Relaxed structures: amorphous Si79K21 oxide

A learned potential made each cell by melting and quenching, and DFT then relaxed it at 0 K.

A cell of the glass, with its volume free (K8O64Si30), relaxed in r2SCAN+rVV10:
102
Lattice="11.6234 0 0 0 11.6234 0 0 0 11.6234" pbc="T T T"
O 10.58 9.535 0.149
O 0.819 5.638 0.177
K 6.772 9.026 0.197
Si 10.638 2.955 0.381
O 3.316 6.461 0.42
O 10.279 7.018 0.779
O 1.096 8.099 0.839
Si 4.757 0.086 1.043
Si 1.796 6.637 1.025
K 7.494 4.501 1.086
Si 11.123 8.403 1.224
O 4.906 10.194 1.387
O 6.057 1.061 1.477
O 3.481 0.832 1.822
K 9.328 11.372 1.85
O 10.3 2.822 1.961
O 1.884 6.308 2.607
O 10.868 8.862 2.68
O 7.504 9.228 2.663
K 4.844 7.88 2.798
O 11.301 5.045 2.902
Si 6.396 1.435 3.023
O 7.31 2.742 3.196
Si 10.508 3.688 3.342
Si 3.563 1.159 3.406
O 7.123 0.146 3.65
O 6.791 5.343 3.623
K 9.015 7.208 3.612
O 10.452 0.48 3.841
O 5 1.83 3.766
Si 0.964 5.609 3.767
K 0.97 10.379 3.768
O 2.417 2.138 3.881
Si 7.163 10.146 3.893
O 9.15 4.171 4.078
Si 7.502 4.058 4.192
O 3.535 11.354 4.21
O 11.453 2.949 4.389
O 1.757 4.443 4.525
O 5.688 9.751 4.555
O 0.253 6.644 4.81
O 3.356 7.449 4.848
Si 1.374 2.742 4.996
O 8.289 10.028 5.069
Si 10.854 0.847 5.303
K 4.332 5.001 5.282
Si 4.542 10.639 5.269
O 0.82 1.183 5.596
O 6.991 3.73 5.731
O 10.284 8.55 5.688
Si 11.599 7.665 6.012
Si 2.948 8.273 6.105
Si 9.524 9.939 6.072
O 5.29 0.119 6.166
O 9.914 1.862 6.22
O 1.302 8.584 6.244
O 3.561 9.79 6.222
O 10.693 11.044 6.19
O 2.009 3.064 6.551
O 11.284 4.034 7.163
Si 7.141 3.368 7.316
Si 10.132 2.91 7.415
O 1.916 5.521 7.389
O 11.173 6.944 7.405
O 6.598 1.845 7.538
O 3.413 7.623 7.544
O 8.829 9.947 7.549
Si 1.239 4.055 7.568
Si 5.698 0.521 7.658
O 8.7 3.578 7.703
K 1.541 11.426 7.755
O 6.23 4.306 8.301
Si 2.57 6.587 8.423
O 6.532 10.941 8.416
O 4.302 0.673 8.484
Si 8.108 10.782 8.709
O 10.711 2.14 8.757
Si 11.433 7.354 8.933
O 8.607 0.665 9.045
O 1.368 3.738 9.156
O 1.398 7.35 9.246
O 10.928 8.861 9.216
O 3.519 5.849 9.464
Si 9.975 1.131 9.761
Si 4.102 1.372 9.947
O 4.874 2.761 9.881
Si 6.108 3.839 9.916
O 10.681 6.308 9.897
O 10.851 11.369 9.91
O 8.608 9.944 10.062
O 2.503 1.636 10.161
Si 10.26 9.887 10.249
O 7.456 3.375 10.516
Si 1.812 3.059 10.554
O 5.394 5.028 10.924
Si 3.795 5.314 10.953
O 4.612 0.35 11.062
O 9.831 1.755 11.255
O 2.911 3.996 11.294
Si 10.873 5.85 11.437
O 0.565 2.791 11.555
O 10.105 4.443 11.602
